Relaxed structures from a DFT study of Zn on Si's site next to interstitial O in Si (Fd-3m)

They can include metastable forms, forms that only their symmetry keeps from distorting, and reference structures, such as a clean host or a free molecule. Many lattices were held, and may come from another functional. Learned potentials proposed many of the starting structures, and made any amorphous part.

A supercell with the defect (1 O, 215 Si and 1 Zn atoms), relaxed in r2SCAN:
217
Lattice="16.3327 0 0 0 0 16.3327 0 -16.3327 0" pbc="T T T"
Si 6.125 -15.652 0.66
Si 11.562 -15.655 0.686
Si 0.687 -15.649 0.685
Si 3.432 -12.917 0.687
Si 8.849 -12.931 0.679
Si 14.294 -12.924 0.685
Si 0.693 -10.178 0.687
Si 6.131 -10.208 0.682
Si 11.569 -10.21 0.679
Si 3.403 -7.48 0.682
Si 8.846 -7.492 0.683
Si 14.292 -7.485 0.66
Si 0.68 -4.762 0.679
Si 6.118 -4.764 0.683
Si 11.556 -4.794 0.685
Si 8.817 -2.055 0.686
Si 3.401 -2.041 0.679
Si 14.288 -2.048 0.686
Si 4.8 -14.284 2.031
Si 10.205 -14.291 2.042
Si 15.658 -14.285 2.039
Si 7.493 -11.57 2.044
Si 12.931 -11.564 2.042
Si 2.061 -11.549 2.03
Si 10.209 -8.853 2.044
Si 4.767 -8.843 2.039
Si 15.659 -8.81 2.031
Si 12.923 -6.16 2.03
Si 2.041 -6.118 2.044
Si 7.483 -6.128 2.04
Si 4.757 -3.402 2.044
Si 10.188 -3.422 2.028
Si 15.652 -3.406 2.042
Si 2.046 -0.68 2.042
Si 7.451 -0.687 2.03
Si 12.925 -0.685 2.039
Si 8.811 -15.656 3.369
Si 14.291 -15.652 3.39
Si 3.439 -15.648 3.368
Si 0.699 -12.912 3.377
Si 6.144 -12.929 3.416
Si 11.574 -12.935 3.404
Si 3.412 -10.199 3.41
Si 8.855 -10.216 3.409
Si 14.295 -10.172 3.368
Si 0.682 -7.467 3.416
Si 6.125 -7.486 3.405
Si 11.568 -7.504 3.415
Si 3.394 -4.756 3.409
Si 8.838 -4.773 3.409
Si 14.287 -4.8 3.369
Si 11.55 -2.06 3.376
Si 0.676 -2.037 3.404
Si 6.106 -2.043 3.415
Si 2.097 -14.273 4.699
Si 15.67 -11.514 4.699
Si 12.912 -3.456 4.7
Si 10.155 -0.698 4.7
Si 7.501 -14.295 4.778
Si 12.94 -14.298 4.758
Si 4.778 -11.561 4.767
Si 10.219 -11.579 4.771
Si 7.49 -8.85 4.762
Si 12.936 -8.861 4.776
Si 2.05 -8.832 4.767
Si 4.76 -6.121 4.762
Si 10.202 -6.138 4.767
Si 15.648 -6.11 4.778
Si 2.032 -3.392 4.771
Si 7.473 -3.409 4.767
Si 4.75 -0.675 4.776
Si 15.645 -0.671 4.758
Si 11.516 -15.696 6.039
Si 0.735 -15.606 6.038
Si 14.338 -12.876 6.038
Si 14.247 -2.094 6.039
Si 6.124 -15.652 6.13
Si 3.413 -12.923 6.118
Si 8.881 -12.948 6.147
Si 0.688 -10.198 6.118
Si 6.141 -10.208 6.133
Si 11.587 -10.241 6.146
Si 3.402 -7.47 6.133
Si 8.847 -7.502 6.133
Si 14.291 -7.486 6.129
Si 6.109 -4.764 6.133
Si 11.561 -4.773 6.119
Si 0.662 -4.73 6.147
Si 3.37 -2.023 6.146
Si 8.837 -2.049 6.119
Si 15.82 -14.124 7.325
Si 12.763 -0.847 7.329
Si 4.765 -14.286 7.486
Si 10.256 -14.336 7.487
Si 7.507 -11.581 7.488
Si 12.976 -11.615 7.486
Si 2.075 -11.536 7.483
Si 10.221 -8.867 7.488
Si 4.778 -8.833 7.483
Si 15.658 -8.846 7.486
Si 2.029 -6.103 7.488
Si 7.472 -6.139 7.483
Si 12.926 -6.125 7.486
Si 4.744 -3.39 7.488
Si 10.175 -3.436 7.484
Si 15.607 -3.354 7.487
Si 7.485 -0.684 7.486
Si 1.996 -0.635 7.486
Zn 14.292 -15.65 8.021
Si 8.855 -15.661 8.845
Si 3.395 -15.643 8.845
Si 0.728 -12.883 8.848
Si 6.131 -12.931 8.848
Si 3.426 -10.184 8.843
Si 14.3 -10.216 8.845
Si 0.68 -7.479 8.848
Si 11.57 -7.492 8.848
Si 8.823 -4.788 8.844
Si 14.282 -4.756 8.845
Si 6.119 -2.041 8.848
Si 11.762 -13.121 8.865
Si 8.906 -10.267 8.855
Si 6.125 -7.486 8.851
Si 3.344 -4.705 8.855
Si 11.52 -2.09 8.85
Si 0.489 -1.849 8.865
O 14.29 -15.653 10.068
Si 2.05 -14.275 10.212
Si 7.494 -14.297 10.203
Si 10.318 -11.679 10.187
Si 4.772 -11.562 10.205
Si 15.669 -11.561 10.212
Si 7.513 -8.873 10.197
Si 12.937 -8.854 10.203
Si 2.048 -8.839 10.205
Si 4.737 -6.098 10.198
Si 10.202 -6.132 10.205
Si 15.646 -6.116 10.203
Si 7.479 -3.408 10.205
Si 12.914 -3.411 10.212
Si 1.932 -3.292 10.187
Si 4.757 -0.674 10.203
Si 10.2 -0.696 10.213
Si 13.101 -14.463 10.459
Si 15.48 -0.509 10.459
Si 6.125 -15.652 11.565
Si 11.53 -15.71 11.649
Si 0.717 -15.593 11.648
Si 3.411 -12.919 11.573
Si 8.87 -12.945 11.559
Si 14.35 -12.894 11.648
Si 0.691 -10.2 11.573
Si 6.134 -10.207 11.566
Si 11.584 -10.232 11.557
Si 3.403 -7.476 11.566
Si 8.846 -7.496 11.565
Si 14.291 -7.486 11.565
Si 6.115 -4.764 11.565
Si 11.558 -4.773 11.573
Si 0.666 -4.74 11.558
Si 8.838 -2.053 11.573
Si 14.233 -2.08 11.648
Si 3.378 -2.026 11.557
Si 4.77 -14.287 12.928
Si 2.051 -11.559 12.938
Si 7.504 -11.571 12.914
Si 10.211 -8.866 12.912
Si 4.772 -8.839 12.922
Si 15.656 -8.84 12.928
Si 2.039 -6.107 12.913
Si 7.478 -6.132 12.921
Si 12.926 -6.131 12.928
Si 4.745 -3.4 12.912
Si 10.199 -3.412 12.938
Si 7.48 -0.684 12.928
Si 10.194 -14.294 12.957
Si 15.688 -14.255 13.017
Si 12.934 -11.555 12.956
Si 15.649 -3.417 12.957
Si 2.056 -0.677 12.956
Si 12.895 -0.716 13.015
Si 8.837 -15.665 14.301
Si 14.291 -15.652 14.317
Si 3.412 -15.64 14.301
Si 0.714 -12.897 14.348
Si 6.139 -12.928 14.28
Si 11.571 -12.933 14.3
Si 3.415 -10.196 14.288
Si 8.85 -10.211 14.287
Si 14.303 -10.199 14.301
Si 0.683 -7.471 14.28
Si 6.125 -7.486 14.293
Si 11.566 -7.501 14.279
Si 3.399 -4.761 14.287
Si 8.834 -4.776 14.289
Si 14.279 -4.773 14.301
Si 11.536 -2.074 14.347
Si 0.677 -2.039 14.3
Si 6.109 -2.045 14.279
Si 7.489 -14.291 15.648
Si 4.78 -11.562 15.642
Si 2.048 -8.831 15.642
Si 7.489 -8.849 15.65
Si 12.93 -8.85 15.648
Si 4.761 -6.122 15.649
Si 10.202 -6.141 15.641
Si 15.653 -6.121 15.648
Si 7.469 -3.409 15.641
Si 4.761 -0.681 15.648
Si 2.066 -14.282 15.678
Si 12.929 -14.289 15.666
Si 10.208 -11.569 15.652
Si 15.661 -11.544 15.678
Si 2.042 -3.403 15.652
Si 12.923 -3.426 15.677
Si 10.185 -0.688 15.678
Si 15.654 -0.682 15.666
